Relaxed structures: Al3Be on amorphous ZrO2

The learned potential PET-MAD made the oxide and the electrode by melting and quenching. DFT then relaxed the atoms toward forces of 0.1 eV/Å.

A periodic stack of oxide and electrode (Al63Be21O84Zr42), relaxed in r2SCAN:
210
Lattice="10.5 0 0 0 10.5 0 0 0 26.5353" pbc="T T T"
Zr 1.52 5.862 0.209
Zr 9.802 9.192 0.644
O 8.512 7.407 0.737
Zr 7.194 0.921 0.823
Zr 10.474 2.213 0.758
O 0.924 4.098 1.004
O 0.708 0.255 1.101
O 3.879 0.344 1.084
O 5.661 2.587 1.073
O 0.666 7.605 1.131
O 5.428 7.983 1.207
O 8.429 2.652 1.331
Zr 7.16 4.254 1.692
O 5.278 5.453 1.728
O 8.065 9.685 1.684
O 3.032 2.618 1.893
O 2.552 5.902 2.112
O 3.002 8.625 2.166
Zr 7.41 7.747 2.319
Zr 2.309 0.034 2.362
O 8.005 5.737 2.724
Zr 4.287 7.029 2.713
O 6.315 0.832 2.77
O 0.359 2.354 2.845
Zr 1.767 3.963 2.984
Zr 4.755 2.312 3.071
Zr 1.307 7.45 3.129
O 0.873 9.472 3.444
O 6.295 3.667 3.507
O 0.428 5.551 3.466
O 8.995 7.923 3.629
O 5.955 7.326 3.818
O 3.327 0.884 3.911
O 8.973 0.563 3.982
O 3.607 3.932 4.053
O 2.986 7.246 4.378
Zr 9.284 5.992 4.532
Zr 7.01 0.459 4.622
O 8.807 3.956 4.61
Zr 10 2.274 4.775
Zr 9.929 9.428 4.935
O 5.399 9.632 4.923
O 1.296 3.318 4.958
O 5.49 1.851 5.088
O 0.476 7.566 5.159
Zr 6.826 3.74 5.427
O 7.887 9.241 5.616
O 7.407 6.004 5.748
Zr 4.001 0.346 5.79
O 0.274 0.634 5.827
O 7.896 1.972 5.873
Zr 6.164 7.873 5.857
Zr 3.009 3.87 6.005
Zr 2.316 7.458 6.331
O 5.088 4.298 6.405
O 2.661 9.535 6.534
O 1.889 5.476 6.575
O 4.401 7.259 6.65
O 3.243 2.01 6.764
Be 8.181 9.421 7.199
Al 0.146 5.04 7.253
Al 10.286 0.321 7.548
Al 8.176 6.199 7.461
Al 7.987 1.534 7.685
Be 10.045 2.767 8.232
Al 5.45 4.469 8.179
Al 10.256 8.092 8.214
Al 5.844 10.14 8.17
Al 2.236 9.824 8.331
Al 4.849 7.08 8.445
Be 7.066 8.044 8.487
Al 3.304 2.085 8.579
Al 8.03 4.021 8.906
Be 1.337 3.588 9.037
Al 5.93 2.152 9.39
Al 0.8 1.244 9.735
Al 3.249 4.867 9.679
Al 0.589 5.821 9.807
Al 8.402 9.643 9.764
Al 2.582 7.691 9.858
Be 5.749 8.665 10.18
Al 4.402 0.257 10.469
Al 7.74 7.046 10.648
Al 8.459 1.722 10.653
Al 10.411 8.183 11.042
Al 10.404 3.505 11.057
Al 2.506 2.495 11.414
Al 4.968 6.59 11.416
Al 7.479 4.286 11.579
Be 4.005 8.748 11.676
Al 1.999 10.202 11.698
Al 4.606 4.035 11.896
Al 6.152 1.819 12.117
Al 9.727 5.835 12.235
Al 9.885 0.024 12.403
Al 7.149 9.641 12.364
Al 2.21 7.28 12.601
Al 1.625 4.522 13.014
Al 4.514 0.018 13.29
Al 8.581 2.202 13.408
Al 6.806 6.971 13.382
Al 9.219 8.205 13.642
Be 4.415 7.91 13.699
Al 2.219 1.542 14.009
Al 7.949 4.684 14.249
Al 4.067 5.374 14.217
Al 1.343 9.432 14.241
Al 4.774 2.591 14.459
Be 6.05 9.071 14.581
Al 6.826 0.8 14.966
Al 10.298 5.9 14.99
Al 9.481 0.178 15.24
Al 0.173 3.023 15.18
Be 1.955 4.906 15.32
Al 2.389 7.254 15.533
Al 5.341 7.135 15.783
Be 10.35 8.2 15.837
Al 3.814 9.631 15.77
Al 7.922 8.541 16.11
Al 5.99 4.542 16.286
Al 2.806 2.991 16.382
Al 1.263 0.745 16.464
Be 3.563 5.404 16.737
Al 8.761 4.31 16.754
Al 5.007 1.491 16.924
Be 5.953 9.393 17.142
Be 9.422 1.877 17.196
Al 1.06 4.962 17.448
Be 7.854 0.124 17.568
Be 6.832 6.737 17.598
Al 9.332 6.811 17.716
Al 7.196 2.529 17.935
Al 10.116 9.546 17.911
Al 4.087 7.773 18.068
Be 4.153 10.098 18.066
Be 5.066 5.531 18.386
Al 1.349 7.494 18.377
Be 2.075 9.748 18.371
Al 2.87 1.496 18.678
Be 7.578 8.599 18.696
Be 6.007 0.37 18.821
Al 0.557 2.725 18.758
Be 9.091 1.012 19.111
O 7.1 3.164 19.609
O 5.066 5.027 19.864
O 3.736 1.976 20.235
O 8.79 5.239 20.232
Zr 6.952 6.194 20.23
O 7.398 8.3 20.22
O 5.987 0.697 20.337
O 1.507 7.231 20.254
Zr 0.335 5.523 20.367
O 0.174 3.305 20.549
O 8.75 1.273 20.582
O 2.296 4.784 20.584
Zr 5.468 3.037 20.831
Zr 3.576 6.422 20.8
Zr 1.181 9.302 20.909
Zr 8.613 3.299 21.056
Zr 4.123 10.412 21.103
Zr 7.641 10.121 21.177
Zr 2.168 2.837 21.349
O 3.26 8.654 21.364
O 9.657 9.32 21.355
O 5.531 6.918 21.522
O 1.831 0.595 21.683
O 6.893 4.485 21.807
O 4.009 3.756 22.102
O 0.053 5.515 22.328
O 5.902 9.687 22.405
O 6.403 2.202 22.493
O 3.946 0.947 22.846
O 3.335 6.369 22.829
O 1.037 8.409 22.938
O 9.116 3.01 22.996
O 8.129 0.058 23.241
Zr 5.923 7.718 23.324
O 1.734 3.207 23.352
O 7.995 7.763 23.382
Zr 9.648 9.07 23.389
Zr 6.708 3.907 23.842
Zr 3.42 4.501 23.911
O 0.167 0.335 23.993
Zr 5.717 0.837 23.993
Zr 10.388 4.572 24.063
O 8.324 5.116 24.118
O 5.353 5.477 24.141
Zr 2.515 7.724 24.133
Zr 2.192 0.757 24.196
O 4.377 8.663 24.215
Zr 9.068 1.538 24.414
O 4.813 2.963 24.59
O 1.77 5.704 24.63
O 7.171 2.114 24.999
O 4.075 0.691 25.234
O 2.251 9.488 25.243
O 9.669 8.467 25.329
O 10.054 2.989 25.426
Zr 8.326 6.736 25.378
O 6.346 7.429 25.367
O 10.152 5.783 25.746
O 1.94 1.941 25.83
O 6.191 10.305 25.956
O 3.54 4.537 26.117
O 3.343 7.215 26.116
O 9.073 0.627 26.349
Zr 5.154 6.022 26.318
Zr 4.284 9.303 26.335
O 7.025 5.064 26.357
Zr 3.83 2.386 26.479

A periodic stack of oxide and electrode (Al63Be21O84Zr42), relaxed in r2SCAN:
210
Lattice="10.5 0 0 0 10.5 0 0 0 27.0687" pbc="T T T"
Zr 7.218 1.026 0.111
O 5.689 7.378 0.092
Zr 2.1 3.523 0.371
O 2.943 1.673 0.651
Zr 6.906 5.917 0.773
Zr 9.302 3.292 0.924
O 0.44 2.141 1.069
O 3.215 6.764 1.171
Zr 9.186 8.819 1.245
O 5.445 1.003 1.317
O 0.499 4.657 1.321
Zr 1.967 8.473 1.44
O 7.451 2.609 1.614
O 0.139 7.171 1.66
O 8.545 5.11 1.867
O 8.533 0.265 1.962
O 3.305 3.86 2.043
O 0.43 9.709 2.02
O 3.412 9.913 1.999
O 5.81 5.184 2.324
O 7.858 7.891 2.404
Zr 3.904 1.886 2.541
Zr 0.137 1.054 2.78
Zr 3.746 5.745 2.906
Zr 10.401 5.697 3.097
Zr 7.165 1.033 3.307
O 1.947 1.702 3.323
O 9.324 2.525 3.29
O 5.991 9.831 3.345
Zr 7.268 4.063 3.351
O 2.381 8.023 3.425
O 5.571 2.653 3.46
O 4.92 7.25 3.72
O 1.766 5.505 3.86
Zr 4.079 9.253 3.958
Zr 7.161 8.308 4.24
O 4.013 0.847 4.379
O 9.167 4.72 4.445
O 10.05 7.277 4.396
O 8.164 10.122 4.6
O 4.146 4.737 4.809
O 0.124 0.626 4.934
O 7.407 2.421 4.93
O 7.162 6.307 4.907
Zr 1.482 7.633 5.297
Zr 2.147 1.26 5.379
Zr 9.439 2.816 5.509
O 2.648 9.528 5.537
Zr 5.432 3.014 5.576
O 0.943 3.092 5.575
O 5.486 8.592 5.617
Zr 5.219 6.327 5.809
Zr 2.288 4.641 5.954
O 3.119 6.712 5.962
Zr 9.078 6.153 6.091
O 3.376 2.764 6.259
O 0.614 5.894 6.298
O 8.228 8.15 6.304
Zr 9.351 9.984 6.259
O 0.413 8.749 6.673
O 8.639 4.205 6.835
O 5.961 4.625 6.777
O 9.126 1.394 6.984
Be 3.108 10.02 7.01
Al 5.442 9.419 7.202
Be 3.756 1.682 7.378
Be 7.67 8.006 7.78
Al 6.072 1.414 7.991
Al 7.21 4.096 7.989
Al 1.21 9.094 8.312
Be 2.148 0.769 8.437
Al 8.742 1.512 8.758
Al 2.884 5.178 8.808
Al 5.014 7.151 8.796
Al 1.235 2.941 9.166
Al 8.851 6.376 9.296
Al 3.788 9.642 9.303
Al 9.209 9.213 9.504
Al 6.57 9.653 9.489
Be 0.373 0.653 9.626
Be 2.591 7.54 9.71
Al 3.947 1.988 9.773
Be 0.437 7.454 9.888
Be 0.564 5.239 9.987
Al 9.091 3.828 10.065
Al 5.191 4.723 10.198
Al 6.608 2.477 10.348
Al 1.544 9.505 11.11
Al 6.297 7.078 11.157
Be 9.84 0.071 11.444
Al 2.611 4.052 11.39
Al 5.32 0.27 11.782
Al 0.755 1.934 11.797
Be 9.886 8.318 11.758
Al 1.584 6.692 11.874
Al 7.718 9.538 11.945
Al 3.954 8.28 12
Al 8.496 1.972 12.228
Al 7.297 4.752 12.257
Al 10.358 4.441 12.442
Al 4.869 2.895 12.457
Be 4.495 5.431 12.494
Be 8.091 7.212 12.77
Al 2.937 0.931 12.945
Al 0.372 10.172 13.601
Al 10.336 6.986 13.845
Al 5.726 7.186 13.884
Al 6.908 0.698 14.04
Al 2.419 5.003 14.136
Al 2.475 7.968 14.341
Al 4.524 9.808 14.413
Al 8.491 3.177 14.626
Al 5.74 4.396 14.607
Al 8.414 8.911 14.56
Al 0.835 2.557 14.703
Be 10.365 4.822 14.918
Al 8.106 5.941 14.96
Al 3.721 2.549 15.063
Al 2.161 0.329 15.73
Al 9.323 0.787 15.774
Al 0.333 8.729 15.943
Be 5.934 6.206 16.149
Al 6.229 8.772 16.207
Al 6.495 2.139 16.295
Al 1.428 6.265 16.328
Al 3.784 4.892 16.514
Al 3.506 8.717 16.973
Be 8.573 8.955 16.957
Al 9.942 4.478 17.22
Be 7.619 6.971 17.22
Al 0.408 1.903 17.83
Al 3.775 2.245 17.765
Al 6.998 4.644 17.81
Al 9.859 7.141 18.086
Be 10.263 9.859 18.088
Al 7.922 0.514 18.196
Be 3.183 6.477 18.23
Al 5.538 7.07 18.505
Al 2.295 0.237 18.637
Al 5.233 10.175 18.566
Be 1.238 5.436 18.742
Be 7.501 8.507 18.808
Al 1.642 8.151 18.895
Al 6.154 2.347 19.012
Al 8.813 2.92 19.134
Al 4.571 4.605 19.095
Be 0.131 0.467 19.961
O 1.222 4.813 20.128
O 8.239 8.579 20.18
O 4.674 9.859 20.252
O 6.105 2.677 20.81
O 1.732 8.124 20.824
O 8.87 3.422 20.874
O 4.021 4.538 20.869
Zr 2.747 6.178 20.921
Zr 10.054 8.386 20.863
Zr 6.474 9.237 21.157
O 10.24 10.478 21.357
O 9.757 6.363 21.558
Zr 0.062 4.393 21.698
Zr 3.183 9.551 21.654
O 7.49 0.305 21.774
Zr 4.265 2.728 21.777
O 4.076 7.415 21.938
O 2.989 1.188 21.98
O 7.031 7.523 22.222
Zr 7.392 3.223 22.335
O 1.709 5.446 22.611
O 4.986 9.807 22.693
O 0.644 2.877 22.928
Zr 9.021 0.098 23.071
O 6.21 4.694 23.139
O 9.81 8.569 23.174
O 5.666 2.193 23.255
Zr 5.507 6.749 23.297
O 9.055 4.503 23.362
Zr 8.835 6.607 23.368
O 2.022 9.777 23.406
O 3.391 3.309 23.545
O 8.37 2.003 23.609
Zr 2.003 1.409 23.834
Zr 5.632 0.368 24.233
O 7.44 9.794 24.255
O 0.083 0.767 24.407
Zr 2.34 4.867 24.45
O 7.281 6.77 24.612
O 2.391 7.227 24.596
Zr 0.936 8.491 24.649
O 4.28 5.623 24.661
Zr 9.814 2.913 24.771
O 10.334 6.633 24.757
O 5.083 8.088 24.783
O 3.668 0.784 25.04
Zr 5.322 3.691 25.077
O 1.338 3.06 25.359
O 6.199 1.972 25.705
Zr 6.993 8.378 25.81
O 3.716 3.748 26.195
O 9.551 4.429 26.228
Zr 3.816 7.092 26.171
O 5.797 10.094 26.248
O 8.839 2.025 26.414
O 6.471 4.664 26.423
O 1.865 5.519 26.371
O 0.461 8.38 26.652
O 2.985 8.914 26.672
Zr 10.417 6.195 26.821
O 8.229 9.723 26.786
O 8.456 7.159 26.987
Zr 4.01 0.149 27.058

A periodic stack of oxide and electrode (Al63Be21O84Zr42), relaxed in r2SCAN:
210
Lattice="10.5 0 0 0 10.5 0 0 0 27.0044" pbc="T T T"
O 5.563 2.562 -0.002
Zr 4.656 0.593 0.07
O 3.06 2.343 0.117
Zr 4.116 4.197 0.091
O 5.865 5.47 0.101
Zr 7.825 9.671 0.086
Zr 7.662 2.249 0.304
O 9.478 3.48 0.28
O 1.925 8.011 0.557
O 2.985 5.693 0.862
O 9.819 8.938 0.91
O 2.965 10.387 0.905
O 8.86 0.757 1.003
O 0.849 1.153 0.995
O 6.428 0.381 1.159
O 8.219 5.971 1.349
Zr 6.115 7.072 1.299
O 1.334 3.532 1.717
O 4.721 8.488 1.722
O 0.315 5.933 1.864
O 7.408 8.574 2.007
O 7.449 3.185 2.105
Zr 2.573 1.824 2.155
Zr 9.439 7.416 2.244
O 4.028 3.754 2.287
Zr 10.261 0.094 2.41
O 4.535 1.227 2.41
Zr 9.664 4.05 2.381
Zr 2.529 8.855 2.362
Zr 2.333 5.125 2.786
Zr 5.731 9.882 2.934
Zr 5.781 2.798 3.115
O 5.941 6.269 3.098
O 1.8 0.206 3.226
O 0.469 8.592 3.24
O 10.074 2.194 3.317
O 2.645 7.044 3.423
O 8.547 4.969 3.734
O 6.588 1.036 3.973
O 3.98 9.593 3.963
O 0.622 4.502 4.099
O 9.203 10.25 4.191
O 2.563 2.323 4.332
O 8.966 7.399 4.376
O 6.623 8.949 4.588
O 3.258 4.971 4.695
Zr 6.842 6.899 4.682
O 5.754 3.562 4.937
Zr 0.544 2.518 5.092
Zr 2.848 0.268 5.163
Zr 9.719 5.543 5.266
Zr 0.034 8.923 5.28
Zr 7.661 0.014 5.394
Zr 3.091 6.865 5.481
O 0.77 0.557 5.658
O 5.12 7.153 5.848
O 2.138 8.85 5.757
O 0.724 6.844 5.878
Zr 3.771 3.519 6.016
O 9.496 3.573 6.086
O 7.641 5.65 6.148
O 4.172 1.385 6.256
O 8.871 9.223 6.491
O 1.839 3.226 6.649
O 7.647 1.564 6.726
Zr 7.165 3.593 6.651
O 5.247 3.663 7.449
Al 5.217 8.13 7.423
Be 9.687 4.135 7.593
Be 8.289 5.956 7.608
Al 2.527 8.769 7.648
Al 4.375 0.34 7.754
Al 0.405 6.543 7.762
Al 8.627 8.425 8.059
Al 1.425 3.824 8.315
Al 3.14 5.995 8.303
Al 1.525 0.674 8.426
Al 7.866 1.389 8.579
Be 0.462 8.796 8.848
Be 10.038 2.473 9.063
Al 5.543 2.98 9.084
Al 8.033 4.182 9.335
Al 6.893 6.927 9.414
Be 9.902 0.181 9.456
Al 6.453 9.79 9.489
Al 4.236 7.982 9.951
Al 3.799 1.199 10.177
Al 1.54 7.046 10.342
Al 3.206 4.033 10.351
Al 9.254 8.373 10.656
Al 1.583 9.741 10.717
Al 1.216 2.097 10.803
Al 5.898 4.603 11.217
Al 6.691 1.644 11.35
Al 9.209 2.951 11.388
Al 0.661 4.933 11.751
Al 8.41 5.658 11.821
Al 9.577 0.285 11.976
Al 5.752 7.202 12.04
Al 7.12 9.514 12.311
Al 3.616 5.536 12.632
Al 3.179 8.432 12.561
Al 4.579 0.38 12.682
Al 10.244 7.298 12.931
Al 1.717 0.412 13.095
Al 2.309 3.168 13.085
Al 5.047 3.106 13.266
Al 7.952 3.597 13.634
Be 7.659 7.37 13.557
Al 6.97 1.086 14.275
Al 6.115 5.549 14.348
Al 9.967 1.578 14.422
Al 1.383 5.581 14.386
Al 8.929 9.336 14.377
Al 3.98 7.127 14.914
Be 4.669 1.725 15.137
Al 8.905 5.9 15.225
Al 2.099 9.304 15.155
Be 0.221 7.721 15.274
Al 2.08 1.941 15.441
Be 6.228 3.293 15.38
Al 4.861 9.726 15.373
Al 6.643 7.754 15.824
Be 8.545 0.452 16.1
Al 8.567 3.087 16.206
Be 1.992 6.887 16.259
Be 3.761 0.816 16.808
Al 1.469 4.322 16.843
Al 0.305 0.441 17.04
Al 6.226 1.097 17.012
Be 10.473 6.633 16.989
Al 9.036 8.693 16.961
Al 4.557 3.322 17.138
Al 6.697 5.282 17.195
Be 3.37 8.415 17.159
Be 1.008 8.498 17.267
Al 3.77 5.847 17.56
Be 2.309 2.119 17.835
Be 4.729 9.922 18.025
Al 9.498 4.676 18.134
Be 1.514 6.268 18.416
Be 7.418 7.427 18.38
Al 8.577 1.111 18.491
Al 2.381 10.177 18.548
Al 6.816 3.162 18.719
Al 5.112 7.686 18.814
Be 4.339 1.577 18.911
Be 2.932 3.832 18.953
Al 6.902 9.683 19.047
Al 0.334 2.394 19.136
Al 9.603 7.315 19.178
O 1.292 6.289 19.926
O 2.343 10.026 20.326
O 6.511 3.695 20.413
O 3.381 4.185 20.363
Zr 7.836 5.434 20.355
O 4.551 1.515 20.48
O 4.356 7.841 20.492
O 10.161 8.479 20.508
Zr 3.14 6.254 20.814
Zr 4.433 9.964 20.847
O 0.433 1.866 20.93
O 6.467 9.626 20.871
Zr 0.5 10.227 21.241
Zr 4.851 3.313 21.509
Zr 0.1 6.423 21.643
Zr 8.102 8.47 21.556
O 9.296 4.724 21.688
O 6.855 6.696 21.78
O 2.005 7.47 22.122
O 9.124 10.277 22.109
Zr 10.475 3.205 22.404
O 1.277 4.903 22.486
O 4.094 5.322 22.471
O 9.502 7.521 22.927
O 3.951 10.029 22.854
O 1.381 10.174 23.006
O 6.203 3.976 23.055
O 3.869 2.584 23.163
O 6.511 1.034 23.352
Zr 5.937 6.052 23.415
O 9.272 2.282 23.633
O 7.385 8.978 23.673
O 1.476 2.753 23.761
Zr 8.421 0.517 23.883
Zr 2.738 4.399 23.925
O 4.759 7.747 23.892
Zr 2.588 8.215 23.915
Zr 2.624 0.96 24.037
Zr 5.535 9.678 24.248
O 7.576 6.155 24.543
Zr 5.904 2.649 24.606
O 2.601 6.365 24.783
Zr 9.144 7.765 24.879
O 4.55 1.058 25.059
O 4.509 4.248 25.079
O 0.798 8.103 25.195
O 2.907 9.701 25.274
O 9.251 9.753 25.416
O 1.137 1.055 25.513
O 7.369 0.939 25.726
O 7.442 3.582 25.652
O 1.87 4.328 25.929
O 9.907 6.075 25.931
O 5.707 9.438 26.219
Zr 8 5.371 26.403
Zr 1.405 6.399 26.488
O 7.726 7.677 26.501
Zr 0.9 2.695 26.676
Zr 1.155 9.78 26.743

A periodic stack of oxide and electrode (Al63Be21O84Zr42), relaxed in r2SCAN:
210
Lattice="10.5 0 0 0 10.5 0 0 0 26.3118" pbc="T T T"
Zr 0.167 7.498 0.07
Zr 7.22 8.717 0.092
O 6.035 3.876 0.17
Zr 7.845 5.294 0.169
O 8.071 0.091 0.268
Zr 6.691 1.752 0.292
O 8.593 3.11 0.258
O 2.496 5.841 0.392
Zr 3.869 10.063 0.443
Zr 4.51 5.195 0.641
O 10.377 1.361 1.015
O 8.453 7.3 1.152
O 2.565 0.949 1.378
O 10.392 9.176 1.415
O 0.441 3.793 1.472
O 5.092 1.135 1.597
O 3.444 3.821 1.628
O 5.756 9.021 1.694
O 3.054 8.931 1.937
O 0.38 6.654 1.974
O 7.93 4.65 2.133
O 5.374 6.206 2.119
Zr 1.738 5.138 2.191
O 7.437 1.777 2.278
Zr 9.158 2.867 2.277
Zr 0.988 0.13 2.445
Zr 3.655 2.146 2.812
Zr 9.429 7.783 3.049
Zr 6.498 0.076 3.08
Zr 4.349 7.905 3.071
O 8.24 9.495 3.272
O 2.974 6.321 3.363
O 10.061 1.347 3.504
Zr 6.596 5.138 3.547
O 5.123 3.623 3.767
O 2.135 1.232 3.913
O 9.97 3.952 3.915
O 2.35 3.83 3.986
O 7.89 6.687 4.047
O 0.278 9.256 4.05
O 4.873 1.019 4.167
O 5.657 9.026 4.337
O 3.106 8.739 4.641
O 5.27 6.403 4.732
O 10.418 6.712 4.713
Zr 0.765 2.632 4.766
O 7.373 0.942 4.902
O 7.525 3.947 4.933
Zr 3.606 5.145 5.018
Zr 9.169 10.463 5.042
Zr 6.033 2.51 5.416
Zr 9.315 5.202 5.543
Zr 1.382 8.043 5.497
Zr 6.725 7.641 5.741
Zr 4.282 10.037 5.735
O 8.403 8.717 5.928
O 10.407 1.332 6.043
O 2.51 6.292 6.22
O 0.458 4.037 6.268
O 4.766 4.078 6.256
O 7.688 6.045 6.554
O 4.813 1.279 6.663
O 5.38 8.773 6.875
Al 9.606 8.626 7.387
Al 0.131 0.513 7.601
Be 5.256 4.168 7.703
Al 2.2 6.444 8.017
Al 2.084 9.27 8.048
Al 0.649 3.993 8.051
Al 7.274 2.835 8.315
Al 7.287 5.772 8.292
Al 4.752 1.802 8.368
Al 8.076 0.214 8.555
Al 5.531 8.32 8.624
Al 10.117 6.422 8.848
Be 9.016 4.274 9.04
Al 2.066 1.448 9.059
Al 3.103 3.927 9.054
Al 4.912 5.8 9.52
Al 8.041 8.143 9.629
Al 9.843 2.068 9.675
Al 4.121 10.258 9.947
Al 3.15 7.792 10.125
Al 0.313 8.862 10.257
Al 6.414 1.326 10.523
Al 7.242 4.066 10.865
Al 4.051 2.832 11.236
Al 9.96 4.394 11.234
Al 8.802 0.072 11.251
Al 1.062 6.475 11.524
Al 6.837 6.65 11.65
Al 2.177 0.792 11.74
Be 8.736 8.255 11.944
Be 4.662 0.544 12.098
Al 3.777 6.056 12.097
Be 4.195 8.748 12.246
Al 6.558 9.515 12.306
Al 10.328 1.969 12.37
Al 1.883 3.973 12.49
Al 1.573 8.889 12.774
Al 6.1 2.679 12.909
Al 9.495 6.177 13.219
Be 7.923 1.22 13.375
Be 4.176 3.999 13.378
Al 8.534 3.686 13.485
Be 5.411 7.247 13.489
Be 3.734 1.869 13.644
Be 3.495 10.188 13.819
Al 9.817 9.998 13.915
Al 6.329 5.1 14.04
Be 5.751 0.659 14.063
Be 3.454 8.01 14.169
Al 7.777 8.02 14.207
Al 1.405 6.534 14.344
Al 1.512 1.269 14.482
Be 5.405 9.113 14.598
Be 9.595 1.802 14.722
Be 2.647 3.508 14.72
Al 0.322 4 15.066
Al 3.819 5.717 15.09
Al 4.866 3.018 15.515
Al 10.072 8.013 15.647
Al 1.85 9.357 15.601
Al 7.633 0.408 15.673
Al 8.583 5.687 15.748
Al 6.054 7.021 15.901
Al 4.324 0.385 15.983
Be 4.059 8.42 16.392
Al 8.703 2.848 16.686
Be 6.662 4.37 16.66
Be 0.524 5.948 16.913
Al 2.404 3.9 17.01
Al 0.996 1.305 17.107
Al 6.211 1.991 17.697
Al 7.53 9.085 17.653
Al 2.86 6.526 17.802
Be 9.415 7.415 17.807
Be 0.896 7.935 17.87
Al 7.489 6.083 18.162
Al 3.493 1.765 18.305
Al 10.493 3.763 18.314
Al 4.87 4.493 18.328
Al 2.531 9.599 18.328
Al 9.966 9.944 18.343
Al 5.201 7.461 18.462
Al 5.182 10.101 18.517
Be 0.09 6.133 19.103
O 7.033 1.978 19.323
O 0.554 2.835 19.775
O 7.723 5.568 19.919
O 3.105 1.605 20.146
O 5.365 4.241 20.117
O 10.105 10.185 20.221
O 5.309 7.53 20.29
O 5.624 10.371 20.304
Zr 7.638 0.212 20.359
Zr 7.535 3.575 20.456
O 0.442 6.365 20.597
Zr 1.067 1.128 20.746
Zr 0.73 8.405 20.659
O 2.804 4.761 20.823
O 8.774 1.792 21.131
O 2.707 8.157 21.142
O 8.039 8.737 21.142
Zr 3.702 10.084 21.083
Zr 4.073 3.088 21.235
Zr 0.745 4.381 21.154
Zr 7.111 6.983 21.174
Zr 3.842 6.474 21.256
O 9.11 4.235 21.809
O 1.678 2.613 22.155
O 6.561 3.169 22.25
O 2.026 0.012 22.433
O 4.335 1.308 22.417
O 7.216 0.213 22.53
O 5.635 6.273 22.45
O 0.135 8.631 22.627
O 8.335 6.899 22.869
O 4.495 9.123 22.919
Zr 8.417 2.02 23.106
O 3.853 3.878 23.062
O 0.832 5.149 23.09
O 3.261 6.893 23.219
Zr 8.677 9.019 23.158
Zr 9.319 5.271 23.579
Zr 5.505 0.251 23.817
O 9.326 0.35 23.916
Zr 2.654 1.908 23.931
Zr 2.313 8.858 23.879
O 9.671 3.212 24.138
Zr 5.668 3.724 24.136
Zr 5.207 7.348 24.227
O 6.754 8.784 24.282
O 6.949 1.942 24.537
O 7.469 4.79 24.459
Zr 2.359 5.481 24.453
O 3.31 0.07 24.742
O 1.246 7.117 24.711
O 4.564 2.191 24.91
O 4.487 5.386 24.916
O 0.94 1.343 24.984
O 2.013 3.594 25.11
O 9.17 8.525 25.268
O 3.893 8.25 25.45
O 9.744 5.582 25.676
O 1.246 9.289 25.654
O 5.727 10.427 25.836
Zr 10.086 10.456 25.815
Zr 0.204 2.994 25.876
O 6.376 6.78 25.948
